Relaxed structures from a DFT study of Ir(C2H4)2(acac) adsorbed on Ir(111)

They can include metastable forms and reference structures, such as a clean host or a free molecule. Learned potentials proposed many of the starting structures, and made any amorphous part.

A slab (C9H15Ir151O2), relaxed in rev-vdW-DF2 with the first 100 atoms held:
177
Lattice="13.643 0 0 -6.8215 11.8152 0 0 0 30" pbc="T T F"
Ir 1.364 0.788 6
Ir 4.093 0.788 6
Ir 6.821 0.788 6
Ir 9.55 0.788 6
Ir 12.279 0.788 6
Ir 0 3.151 6
Ir 2.729 3.151 6
Ir 5.457 3.151 6
Ir 8.186 3.151 6
Ir 10.914 3.151 6
Ir -1.364 5.514 6
Ir 1.364 5.514 6
Ir 4.093 5.514 6
Ir 6.822 5.514 6
Ir 9.55 5.514 6
Ir -2.729 7.877 6
Ir 0 7.877 6
Ir 2.729 7.877 6
Ir 5.457 7.877 6
Ir 8.186 7.877 6
Ir -4.093 10.24 6
Ir -1.364 10.24 6
Ir 1.364 10.24 6
Ir 4.093 10.24 6
Ir 6.822 10.24 6
Ir 0 0 8.228
Ir 2.729 0 8.228
Ir 5.457 0 8.228
Ir 8.186 0 8.228
Ir 10.914 0 8.228
Ir -1.364 2.363 8.228
Ir 1.364 2.363 8.228
Ir 4.093 2.363 8.228
Ir 6.822 2.363 8.228
Ir 9.55 2.363 8.228
Ir -2.729 4.726 8.228
Ir 0 4.726 8.228
Ir 2.729 4.726 8.228
Ir 5.457 4.726 8.228
Ir 8.186 4.726 8.228
Ir -4.093 7.089 8.228
Ir -1.364 7.089 8.228
Ir 1.364 7.089 8.228
Ir 4.093 7.089 8.228
Ir 6.821 7.089 8.228
Ir -5.457 9.452 8.228
Ir -2.729 9.452 8.228
Ir 0 9.452 8.228
Ir 2.729 9.452 8.228
Ir 5.457 9.452 8.228
Ir 0 1.575 10.456
Ir 2.729 1.575 10.456
Ir 5.457 1.575 10.456
Ir 8.186 1.575 10.456
Ir 10.914 1.575 10.456
Ir -1.364 3.938 10.456
Ir 1.364 3.938 10.456
Ir 4.093 3.938 10.456
Ir 6.822 3.938 10.456
Ir 9.55 3.938 10.456
Ir -2.729 6.301 10.456
Ir 0 6.301 10.456
Ir 2.729 6.301 10.456
Ir 5.457 6.301 10.456
Ir 8.186 6.301 10.456
Ir -4.093 8.665 10.456
Ir -1.364 8.665 10.456
Ir 1.364 8.665 10.456
Ir 4.093 8.665 10.456
Ir 6.821 8.665 10.456
Ir -5.457 11.027 10.456
Ir -2.729 11.027 10.456
Ir 0 11.027 10.456
Ir 2.729 11.027 10.456
Ir 5.457 11.027 10.456
Ir 1.364 0.788 12.684
Ir 4.093 0.788 12.684
Ir 6.821 0.788 12.684
Ir 9.55 0.788 12.684
Ir 12.279 0.788 12.684
Ir 0 3.151 12.684
Ir 2.729 3.151 12.684
Ir 5.457 3.151 12.684
Ir 8.186 3.151 12.684
Ir 10.914 3.151 12.684
Ir -1.364 5.514 12.684
Ir 1.364 5.514 12.684
Ir 4.093 5.514 12.684
Ir 6.822 5.514 12.684
Ir 9.55 5.514 12.684
Ir -2.729 7.877 12.684
Ir 0 7.877 12.684
Ir 2.729 7.877 12.684
Ir 5.457 7.877 12.684
Ir 8.186 7.877 12.684
Ir -4.093 10.24 12.684
Ir -1.364 10.24 12.684
Ir 1.364 10.24 12.684
Ir 4.093 10.24 12.684
Ir 6.822 10.24 12.684
Ir 2.731 -0.001 14.899
Ir -1.365 2.361 14.894
Ir 1.364 2.363 14.896
Ir 4.093 2.365 14.904
Ir 6.825 2.363 14.9
Ir 9.553 2.365 14.904
Ir -2.725 4.738 14.908
Ir -0.001 4.736 14.909
Ir 2.729 4.736 14.919
Ir 5.458 4.726 14.899
Ir 8.193 4.728 14.902
Ir -4.075 7.082 14.908
Ir -1.369 7.098 14.909
Ir 1.358 7.091 14.944
Ir 4.078 7.077 14.92
Ir 6.826 7.089 14.904
Ir -5.452 9.449 14.897
Ir -2.722 9.446 14.91
Ir -0.005 9.444 14.935
Ir 2.717 9.444 14.902
Ir 5.452 9.446 14.895
Ir -1.361 11.811 14.9
Ir 1.363 11.81 14.901
Ir 4.09 11.811 14.901
Ir 6.821 11.812 14.893
Ir -0.001 1.563 17.084
Ir 2.724 1.575 17.087
Ir 5.458 1.584 17.087
Ir 8.189 1.585 17.088
Ir 10.911 1.562 17.086
Ir -1.376 3.889 17.067
Ir 1.374 3.902 17.074
Ir 4.1 3.94 17.09
Ir 6.823 3.938 17.087
Ir 9.547 3.938 17.091
Ir -0.003 6.254 17.075
Ir 5.475 6.287 17.08
Ir 8.19 6.298 17.09
Ir -4.133 8.674 17.063
Ir 4.11 8.684 17.06
Ir 6.816 8.667 17.084
Ir -5.465 11.028 17.084
Ir 2.726 11.028 17.087
Ir 5.46 11.029 17.083
Ir -2.741 11.053 17.076
Ir 0.012 11.056 17.089
Ir -2.69 6.289 17.223
Ir 2.716 6.305 17.191
Ir -1.396 8.727 17.161
Ir 1.383 8.679 17.16
O -0.41 6.249 19.078
C -1.767 6.696 19.17
C -1.881 8.193 19.208
H 4.266 7.654 19.261
H -2.931 8.482 19.378
Ir 1.488 7.26 19.523
H 2.807 9.608 19.823
H 1.152 4.616 19.938
H -2.419 10.682 19.942
C -1.021 9.031 20.033
C 3.561 7.591 20.096
H -2.362 4.863 20.153
C -2.466 5.948 20.291
H -3.535 6.198 20.308
H 2.884 5.013 20.404
C 1.838 5.322 20.418
C 2.773 8.703 20.435
O 0.154 8.76 20.394
C -1.601 10.311 20.576
H -0.82 11.077 20.666
H 3.853 6.864 20.859
H -2.021 6.23 21.264
C 1.343 6.212 21.406
H 2.409 8.843 21.456
H -2.007 10.105 21.582
H 0.295 6.16 21.706
H 2.017 6.625 22.162

A slab (C9H15Ir151O2), relaxed in rev-vdW-DF2 with the first 100 atoms held:
177
Lattice="13.643 0 0 -6.8215 11.8152 0 0 0 30" pbc="T T F"
Ir 1.364 0.788 6
Ir 4.093 0.788 6
Ir 6.821 0.788 6
Ir 9.55 0.788 6
Ir 12.279 0.788 6
Ir 0 3.151 6
Ir 2.729 3.151 6
Ir 5.457 3.151 6
Ir 8.186 3.151 6
Ir 10.914 3.151 6
Ir -1.364 5.514 6
Ir 1.364 5.514 6
Ir 4.093 5.514 6
Ir 6.822 5.514 6
Ir 9.55 5.514 6
Ir -2.729 7.877 6
Ir 0 7.877 6
Ir 2.729 7.877 6
Ir 5.457 7.877 6
Ir 8.186 7.877 6
Ir -4.093 10.24 6
Ir -1.364 10.24 6
Ir 1.364 10.24 6
Ir 4.093 10.24 6
Ir 6.822 10.24 6
Ir 0 0 8.228
Ir 2.729 0 8.228
Ir 5.457 0 8.228
Ir 8.186 0 8.228
Ir 10.914 0 8.228
Ir -1.364 2.363 8.228
Ir 1.364 2.363 8.228
Ir 4.093 2.363 8.228
Ir 6.822 2.363 8.228
Ir 9.55 2.363 8.228
Ir -2.729 4.726 8.228
Ir 0 4.726 8.228
Ir 2.729 4.726 8.228
Ir 5.457 4.726 8.228
Ir 8.186 4.726 8.228
Ir -4.093 7.089 8.228
Ir -1.364 7.089 8.228
Ir 1.364 7.089 8.228
Ir 4.093 7.089 8.228
Ir 6.821 7.089 8.228
Ir -5.457 9.452 8.228
Ir -2.729 9.452 8.228
Ir 0 9.452 8.228
Ir 2.729 9.452 8.228
Ir 5.457 9.452 8.228
Ir 0 1.575 10.456
Ir 2.729 1.575 10.456
Ir 5.457 1.575 10.456
Ir 8.186 1.575 10.456
Ir 10.914 1.575 10.456
Ir -1.364 3.938 10.456
Ir 1.364 3.938 10.456
Ir 4.093 3.938 10.456
Ir 6.822 3.938 10.456
Ir 9.55 3.938 10.456
Ir -2.729 6.301 10.456
Ir 0 6.301 10.456
Ir 2.729 6.301 10.456
Ir 5.457 6.301 10.456
Ir 8.186 6.301 10.456
Ir -4.093 8.665 10.456
Ir -1.364 8.665 10.456
Ir 1.364 8.665 10.456
Ir 4.093 8.665 10.456
Ir 6.821 8.665 10.456
Ir -5.457 11.027 10.456
Ir -2.729 11.027 10.456
Ir 0 11.027 10.456
Ir 2.729 11.027 10.456
Ir 5.457 11.027 10.456
Ir 1.364 0.788 12.684
Ir 4.093 0.788 12.684
Ir 6.821 0.788 12.684
Ir 9.55 0.788 12.684
Ir 12.279 0.788 12.684
Ir 0 3.151 12.684
Ir 2.729 3.151 12.684
Ir 5.457 3.151 12.684
Ir 8.186 3.151 12.684
Ir 10.914 3.151 12.684
Ir -1.364 5.514 12.684
Ir 1.364 5.514 12.684
Ir 4.093 5.514 12.684
Ir 6.822 5.514 12.684
Ir 9.55 5.514 12.684
Ir -2.729 7.877 12.684
Ir 0 7.877 12.684
Ir 2.729 7.877 12.684
Ir 5.457 7.877 12.684
Ir 8.186 7.877 12.684
Ir -4.093 10.24 12.684
Ir -1.364 10.24 12.684
Ir 1.364 10.24 12.684
Ir 4.093 10.24 12.684
Ir 6.822 10.24 12.684
Ir 2.73 0 14.899
Ir 5.463 0.004 14.891
Ir 10.903 0 14.916
Ir 13.639 0 14.898
Ir 1.366 2.366 14.898
Ir 4.102 2.369 14.89
Ir 6.83 2.362 14.9
Ir 9.558 2.352 14.905
Ir 12.265 2.351 14.915
Ir 0 4.72 14.9
Ir 2.735 4.733 14.893
Ir 5.461 4.735 14.896
Ir 8.189 4.723 14.904
Ir 10.915 4.715 14.901
Ir -1.364 7.084 14.898
Ir 1.367 7.088 14.897
Ir 4.097 7.125 14.94
Ir 6.822 7.106 14.918
Ir 9.551 7.084 14.897
Ir 8.181 9.447 14.909
Ir -2.727 9.452 14.896
Ir 0 9.456 14.89
Ir 2.726 9.462 14.908
Ir 1.38 11.807 14.921
Ir 5.447 9.473 14.953
Ir 0.051 1.617 17.062
Ir 2.752 1.591 17.079
Ir 5.457 1.581 17.081
Ir 8.166 1.598 17.073
Ir -1.364 3.943 17.09
Ir 4.1 3.94 17.083
Ir 6.821 3.942 17.088
Ir 9.558 3.932 17.088
Ir 1.378 3.953 17.085
Ir -2.728 6.295 17.083
Ir -0.008 6.284 17.086
Ir 2.723 6.291 17.085
Ir 5.463 6.28 17.083
Ir 8.2 6.295 17.088
Ir 1.314 8.62 17.057
Ir 6.838 8.645 17.144
Ir -4.075 8.651 17.076
Ir -1.375 8.662 17.08
Ir 4.085 8.66 17.138
Ir -5.404 11.042 17.071
Ir -2.714 11.03 17.081
Ir -0.028 11.028 17.074
Ir 5.55 11.058 17.113
Ir 10.935 1.559 17.217
Ir 2.655 11.013 17.247
O 5.539 11.731 19.1
C 11.168 0.684 19.188
O 3.947 9.256 19.194
C 2.943 10.223 19.277
H -5.336 11.074 19.311
C 3.121 11.658 19.266
H 9.093 0.378 19.706
H 5.895 6.97 19.656
H 1.467 8.68 19.654
Ir 5.94 9.711 19.71
H -4.969 9.391 19.957
C 1.765 9.669 20.045
C -5.661 10.236 19.966
H 0.898 10.341 20.002
H 12.199 2.339 20.111
C 11.308 1.721 20.286
H 10.427 2.377 20.314
C 6.333 7.719 20.326
H 7.389 7.536 20.549
H 2.072 9.535 21.098
C 7.236 10.577 21.124
H 11.408 1.213 21.264
H 4.422 8.156 21.264
C 5.495 8.365 21.283
H -6.704 11.617 21.288
H 7.368 9.992 22.037
H 5.879 8.657 22.262

A slab (C9H15Ir151O2), relaxed in rev-vdW-DF2 with the first 100 atoms held:
177
Lattice="13.643 0 0 -6.8215 11.8152 0 0 0 30" pbc="T T F"
Ir 1.364 0.788 6
Ir 4.093 0.788 6
Ir 6.821 0.788 6
Ir 9.55 0.788 6
Ir 12.279 0.788 6
Ir 0 3.151 6
Ir 2.729 3.151 6
Ir 5.457 3.151 6
Ir 8.186 3.151 6
Ir 10.914 3.151 6
Ir -1.364 5.514 6
Ir 1.364 5.514 6
Ir 4.093 5.514 6
Ir 6.822 5.514 6
Ir 9.55 5.514 6
Ir -2.729 7.877 6
Ir 0 7.877 6
Ir 2.729 7.877 6
Ir 5.457 7.877 6
Ir 8.186 7.877 6
Ir -4.093 10.24 6
Ir -1.364 10.24 6
Ir 1.364 10.24 6
Ir 4.093 10.24 6
Ir 6.822 10.24 6
Ir 0 0 8.228
Ir 2.729 0 8.228
Ir 5.457 0 8.228
Ir 8.186 0 8.228
Ir 10.914 0 8.228
Ir -1.364 2.363 8.228
Ir 1.364 2.363 8.228
Ir 4.093 2.363 8.228
Ir 6.822 2.363 8.228
Ir 9.55 2.363 8.228
Ir -2.729 4.726 8.228
Ir 0 4.726 8.228
Ir 2.729 4.726 8.228
Ir 5.457 4.726 8.228
Ir 8.186 4.726 8.228
Ir -4.093 7.089 8.228
Ir -1.364 7.089 8.228
Ir 1.364 7.089 8.228
Ir 4.093 7.089 8.228
Ir 6.821 7.089 8.228
Ir -5.457 9.452 8.228
Ir -2.729 9.452 8.228
Ir 0 9.452 8.228
Ir 2.729 9.452 8.228
Ir 5.457 9.452 8.228
Ir 0 1.575 10.456
Ir 2.729 1.575 10.456
Ir 5.457 1.575 10.456
Ir 8.186 1.575 10.456
Ir 10.914 1.575 10.456
Ir -1.364 3.938 10.456
Ir 1.364 3.938 10.456
Ir 4.093 3.938 10.456
Ir 6.822 3.938 10.456
Ir 9.55 3.938 10.456
Ir -2.729 6.301 10.456
Ir 0 6.301 10.456
Ir 2.729 6.301 10.456
Ir 5.457 6.301 10.456
Ir 8.186 6.301 10.456
Ir -4.093 8.665 10.456
Ir -1.364 8.665 10.456
Ir 1.364 8.665 10.456
Ir 4.093 8.665 10.456
Ir 6.821 8.665 10.456
Ir -5.457 11.027 10.456
Ir -2.729 11.027 10.456
Ir 0 11.027 10.456
Ir 2.729 11.027 10.456
Ir 5.457 11.027 10.456
Ir 1.364 0.788 12.684
Ir 4.093 0.788 12.684
Ir 6.821 0.788 12.684
Ir 9.55 0.788 12.684
Ir 12.279 0.788 12.684
Ir 0 3.151 12.684
Ir 2.729 3.151 12.684
Ir 5.457 3.151 12.684
Ir 8.186 3.151 12.684
Ir 10.914 3.151 12.684
Ir -1.364 5.514 12.684
Ir 1.364 5.514 12.684
Ir 4.093 5.514 12.684
Ir 6.822 5.514 12.684
Ir 9.55 5.514 12.684
Ir -2.729 7.877 12.684
Ir 0 7.877 12.684
Ir 2.729 7.877 12.684
Ir 5.457 7.877 12.684
Ir 8.186 7.877 12.684
Ir -4.093 10.24 12.684
Ir -1.364 10.24 12.684
Ir 1.364 10.24 12.684
Ir 4.093 10.24 12.684
Ir 6.822 10.24 12.684
Ir 2.729 0.001 14.895
Ir 5.462 0.001 14.903
Ir 10.906 0.006 14.92
Ir 13.637 0.003 14.935
Ir -1.354 2.369 14.931
Ir 1.355 2.358 14.916
Ir 4.091 2.359 14.899
Ir 6.829 2.355 14.906
Ir 9.552 2.357 14.895
Ir -2.718 4.718 14.915
Ir -0.002 4.719 14.91
Ir 2.725 4.719 14.896
Ir 5.457 4.72 14.891
Ir 8.188 4.723 14.893
Ir -4.091 7.085 14.897
Ir -1.36 7.084 14.897
Ir 1.368 7.087 14.9
Ir 4.093 7.091 14.893
Ir 6.82 7.089 14.892
Ir -5.457 9.452 14.896
Ir -2.724 9.45 14.899
Ir 0.008 9.454 14.897
Ir 2.728 9.484 14.935
Ir 5.456 9.471 14.916
Ir 1.38 11.808 14.917
Ir 2.733 1.57 17.085
Ir 5.452 1.573 17.085
Ir 8.182 1.589 17.079
Ir 10.928 1.613 17.101
Ir 1.395 3.94 17.083
Ir 4.097 3.936 17.082
Ir 6.818 3.936 17.083
Ir 9.513 3.945 17.066
Ir -2.743 6.329 17.072
Ir 0.014 6.331 17.084
Ir 2.731 6.286 17.081
Ir 5.461 6.29 17.08
Ir 8.182 6.3 17.084
Ir 1.341 8.648 17.088
Ir 4.094 8.607 17.053
Ir 6.841 8.638 17.075
Ir -4.095 8.661 17.083
Ir -1.368 8.664 17.087
Ir -5.429 11.012 17.075
Ir -2.724 11.027 17.087
Ir -0.019 11.016 17.08
Ir 5.459 11.004 17.102
Ir 0.011 1.562 17.177
Ir -1.367 3.95 17.175
Ir 2.721 11.003 17.366
H -1.011 4.52 18.785
O 5.013 11.209 19.175
C 3.727 10.68 19.291
C -1.6 3.595 19.356
Ir 12.239 1.454 19.478
H 4.527 8.662 19.507
C 2.532 11.477 19.498
H 11.033 3.875 19.664
H 1.666 10.879 19.806
H -6.209 11.458 19.782
H 7.111 1.004 20.027
H 2.802 8.834 19.968
C 3.78 9.331 19.973
C 9.276 0.997 20.09
H 0.391 3.362 20.218
C 0.393 0.568 20.323
H 1.231 1.265 20.376
O 10.271 1.713 20.386
C -0.68 3.211 20.383
H 7.868 2.555 20.526
C 7.936 1.462 20.588
H 4.101 9.494 21.019
C 13.016 0.569 21.312
H -1.014 3.31 21.421
H 5.648 11.461 21.513
H 7.845 1.173 21.651
H -0.595 1.275 22.143

A slab (C9H15Ir151O2), relaxed in rev-vdW-DF2 with the first 100 atoms held:
177
Lattice="13.643 0 0 -6.8215 11.8152 0 0 0 30" pbc="T T F"
Ir 1.364 0.788 6
Ir 4.093 0.788 6
Ir 6.821 0.788 6
Ir 9.55 0.788 6
Ir 12.279 0.788 6
Ir 0 3.151 6
Ir 2.729 3.151 6
Ir 5.457 3.151 6
Ir 8.186 3.151 6
Ir 10.914 3.151 6
Ir -1.364 5.514 6
Ir 1.364 5.514 6
Ir 4.093 5.514 6
Ir 6.822 5.514 6
Ir 9.55 5.514 6
Ir -2.729 7.877 6
Ir 0 7.877 6
Ir 2.729 7.877 6
Ir 5.457 7.877 6
Ir 8.186 7.877 6
Ir -4.093 10.24 6
Ir -1.364 10.24 6
Ir 1.364 10.24 6
Ir 4.093 10.24 6
Ir 6.822 10.24 6
Ir 0 0 8.228
Ir 2.729 0 8.228
Ir 5.457 0 8.228
Ir 8.186 0 8.228
Ir 10.914 0 8.228
Ir -1.364 2.363 8.228
Ir 1.364 2.363 8.228
Ir 4.093 2.363 8.228
Ir 6.822 2.363 8.228
Ir 9.55 2.363 8.228
Ir -2.729 4.726 8.228
Ir 0 4.726 8.228
Ir 2.729 4.726 8.228
Ir 5.457 4.726 8.228
Ir 8.186 4.726 8.228
Ir -4.093 7.089 8.228
Ir -1.364 7.089 8.228
Ir 1.364 7.089 8.228
Ir 4.093 7.089 8.228
Ir 6.821 7.089 8.228
Ir -5.457 9.452 8.228
Ir -2.729 9.452 8.228
Ir 0 9.452 8.228
Ir 2.729 9.452 8.228
Ir 5.457 9.452 8.228
Ir 0 1.575 10.456
Ir 2.729 1.575 10.456
Ir 5.457 1.575 10.456
Ir 8.186 1.575 10.456
Ir 10.914 1.575 10.456
Ir -1.364 3.938 10.456
Ir 1.364 3.938 10.456
Ir 4.093 3.938 10.456
Ir 6.822 3.938 10.456
Ir 9.55 3.938 10.456
Ir -2.729 6.301 10.456
Ir 0 6.301 10.456
Ir 2.729 6.301 10.456
Ir 5.457 6.301 10.456
Ir 8.186 6.301 10.456
Ir -4.093 8.665 10.456
Ir -1.364 8.665 10.456
Ir 1.364 8.665 10.456
Ir 4.093 8.665 10.456
Ir 6.821 8.665 10.456
Ir -5.457 11.027 10.456
Ir -2.729 11.027 10.456
Ir 0 11.027 10.456
Ir 2.729 11.027 10.456
Ir 5.457 11.027 10.456
Ir 1.364 0.788 12.684
Ir 4.093 0.788 12.684
Ir 6.821 0.788 12.684
Ir 9.55 0.788 12.684
Ir 12.279 0.788 12.684
Ir 0 3.151 12.684
Ir 2.729 3.151 12.684
Ir 5.457 3.151 12.684
Ir 8.186 3.151 12.684
Ir 10.914 3.151 12.684
Ir -1.364 5.514 12.684
Ir 1.364 5.514 12.684
Ir 4.093 5.514 12.684
Ir 6.822 5.514 12.684
Ir 9.55 5.514 12.684
Ir -2.729 7.877 12.684
Ir 0 7.877 12.684
Ir 2.729 7.877 12.684
Ir 5.457 7.877 12.684
Ir 8.186 7.877 12.684
Ir -4.093 10.24 12.684
Ir -1.364 10.24 12.684
Ir 1.364 10.24 12.684
Ir 4.093 10.24 12.684
Ir 6.822 10.24 12.684
Ir -0.003 0.003 14.903
Ir 2.73 0.001 14.899
Ir 5.46 0.01 14.916
Ir 8.191 0.009 14.905
Ir 10.915 0.014 14.91
Ir 1.363 2.361 14.909
Ir 4.109 2.352 14.919
Ir 6.827 2.362 14.935
Ir 9.559 2.371 14.908
Ir 12.264 2.357 14.909
Ir -0.001 4.722 14.898
Ir 2.744 4.715 14.911
Ir 5.478 4.717 14.909
Ir 8.196 4.72 14.933
Ir 10.912 4.718 14.912
Ir -4.091 7.085 14.898
Ir -1.362 7.087 14.898
Ir 1.368 7.084 14.89
Ir 4.099 7.083 14.898
Ir 6.829 7.086 14.896
Ir -5.457 9.453 14.9
Ir -2.726 9.454 14.903
Ir 0.001 9.45 14.894
Ir 2.73 9.451 14.894
Ir 5.456 9.455 14.905
Ir 8.181 1.526 17.06
Ir -0.01 1.57 17.092
Ir 2.713 1.562 17.09
Ir -1.329 3.947 17.068
Ir 1.362 3.942 17.087
Ir 4.075 3.947 17.078
Ir 6.826 3.933 17.136
Ir -2.716 6.328 17.079
Ir 0.006 6.302 17.085
Ir 2.726 6.306 17.08
Ir 5.464 6.317 17.074
Ir 8.173 6.331 17.085
Ir -4.093 8.672 17.087
Ir -1.362 8.662 17.086
Ir 1.365 8.651 17.083
Ir 4.096 8.65 17.086
Ir 6.818 8.675 17.088
Ir -5.459 11.027 17.086
Ir -2.738 11.025 17.088
Ir -0.01 10.987 17.067
Ir 2.739 10.976 17.066
Ir 5.458 11.034 17.088
Ir 5.457 1.577 17.197
Ir 10.872 1.573 17.243
Ir 9.578 4.006 17.168
O 8.576 1.478 19.056
C 9.916 1.982 19.175
C 9.969 3.487 19.239
H 4.162 3.753 19.177
H 11.006 3.801 19.431
Ir 6.702 2.481 19.523
H -0.159 11.559 19.541
H 5.493 4.921 19.737
C 5.099 3.903 19.761
H -3.179 5.976 19.972
C 9.081 4.312 20.06
H 10.561 0.169 20.167
C 6.19 0.49 20.194
H 5.116 0.34 20.324
C 10.635 1.257 20.299
H 11.698 1.535 20.31
O 7.898 4.04 20.408
C 9.642 5.6 20.599
H 8.854 6.36 20.676
C 5.24 3.115 20.924
H 4.505 2.336 21.142
C 6.98 1.099 21.207
H 8.036 0.84 21.275
H 10.191 1.536 21.273
H 10.037 5.405 21.611
H 5.741 3.547 21.795
H 6.528 1.433 22.141
